Relaxed surfaces of KLi2AlSi4O10F2 (C2)

Miller indices refer to the conventional cell with roughly a = 5.2 Å, b = 8.9 Å, c = 9.9 Å, beta = 100.4°. A slab's termination, or an adsorbate's site, needn't be the most stable one. Unless it was free, the lattice is the bulk crystal's, which may come from another functional.

A (001) slab (4 Al, 8 F, 4 K, 8 Li, 40 O and 16 Si atoms), relaxed in r2SCAN+rVV10:
80
Lattice="5.1716 0 0 0 8.9293 0 0 0 35.0487" pbc="T T F"
K 5.167 4.487 8.362
O 3.884 2.297 9.292
O 1.293 6.705 9.299
O 5.144 0.023 9.387
O 1.26 2.291 9.396
O 2.565 4.49 9.399
O 3.923 6.654 9.41
Si 5.133 1.509 10.004
Si 2.593 2.97 10.02
Si 2.57 6.008 10.029
Si 0.032 7.47 10.011
O 5.051 1.56 11.591
O 2.677 2.928 11.6
F 5.014 4.244 11.58
O 2.476 6.036 11.61
O 0.107 7.41 11.597
F 2.436 8.723 11.656
Li 1.671 1.412 12.648
Al 4.262 2.92 12.636
Li 4.255 8.876 12.644
Li 1.689 4.414 12.659
Li 4.261 5.898 12.654
Al 1.671 7.398 12.659
F 3.508 4.258 13.647
O 3.467 1.567 13.698
O 0.66 2.949 13.693
O 0.876 6.031 13.703
O 3.246 7.401 13.711
F 0.908 8.717 13.689
Si 3.376 1.523 15.281
Si 0.743 2.987 15.277
Si 0.791 5.989 15.288
Si 3.332 7.45 15.292
O 3.495 0.022 15.908
O 1.988 2.128 15.884
O 0.912 4.483 15.903
O 4.58 6.595 15.9
O 4.581 2.368 15.997
O 1.998 6.827 16.009
K 0.762 0.036 17.518
K 3.345 4.501 17.53
O 2.109 2.363 19.039
O 3.195 0.019 19.146
O 4.698 2.131 19.148
O 0.612 4.486 19.141
O 4.697 6.833 19.051
O 2.118 6.593 19.165
Si 3.315 1.524 19.761
Si 0.775 2.985 19.757
Si 0.731 5.987 19.768
Si 3.364 7.452 19.772
O 3.231 1.567 21.345
O 0.86 2.937 21.338
F 3.199 4.252 21.36
O 0.64 6.031 21.35
O 3.447 7.414 21.355
F 0.599 8.722 21.402
Li 5.017 1.434 22.395
Al 2.436 2.933 22.39
Li 5.023 4.411 22.405
Li 2.436 5.876 22.4
Al 5.016 7.384 22.413
Li 2.417 8.878 22.39
O 1.631 1.571 23.439
F 1.671 4.258 23.392
O 1.429 7.393 23.449
O 3.999 2.945 23.452
O 4.227 6.024 23.458
F 4.264 8.709 23.469
Si 1.537 1.543 25.02
Si 4.075 3.005 25.038
Si 4.145 5.974 25.045
Si 1.514 7.434 25.029
O 0.184 2.189 25.638
O 1.542 0.026 25.65
O 2.813 2.24 25.75
O 4.134 4.488 25.662
O 2.847 6.756 25.653
O 0.222 6.762 25.756
K 4.111 0.023 26.686

A (001) slab (2 Al, 4 F, 2 K, 4 Li, 20 O and 8 Si atoms), relaxed in r2SCAN+rVV10 with the first 20 atoms held:
40
Lattice="5.1594 0 0 -2.5675 4.4752 0 0 0 33.5292" pbc="T T F"
Al 2.167 0.678 12.652
Li -0.392 2.161 12.652
Li 2.179 3.66 12.652
F 0.638 0.685 13.674
O 2.945 2.046 13.704
O 0.379 3.783 13.702
Si 2.949 2.141 15.286
Si 0.374 3.685 15.286
O -0.845 2.791 15.895
O 1.735 3.035 15.906
O 2.818 0.676 16.005
K 0.35 0.676 17.524
O -0.989 3.011 19.044
O 1.585 2.776 19.142
O 3.081 0.66 19.154
Si 2.965 2.168 19.762
Si 0.344 3.633 19.763
O 3.045 2.219 21.344
O 0.261 3.58 21.346
F 0.486 0.421 21.375
K 1.274 2.239 8.024
O 2.551 0.015 9.258
O 2.559 4.467 9.35
O 3.868 2.244 9.357
Si 3.825 0.739 10.003
Si -1.282 3.749 10.003
O 3.751 0.677 11.573
F 1.412 1.972 11.552
O -1.195 3.787 11.572
Al -1.323 3.583 22.434
Li 3.846 0.581 22.476
Li 1.26 2.092 22.479
F 2.28 3.583 23.374
O 2.016 0.463 23.467
O -0.556 2.218 23.464
Si 2.016 0.561 25.073
Si -0.562 2.12 25.072
O 3.338 1.288 25.633
O 0.758 1.393 25.637
O -0.612 3.578 25.765
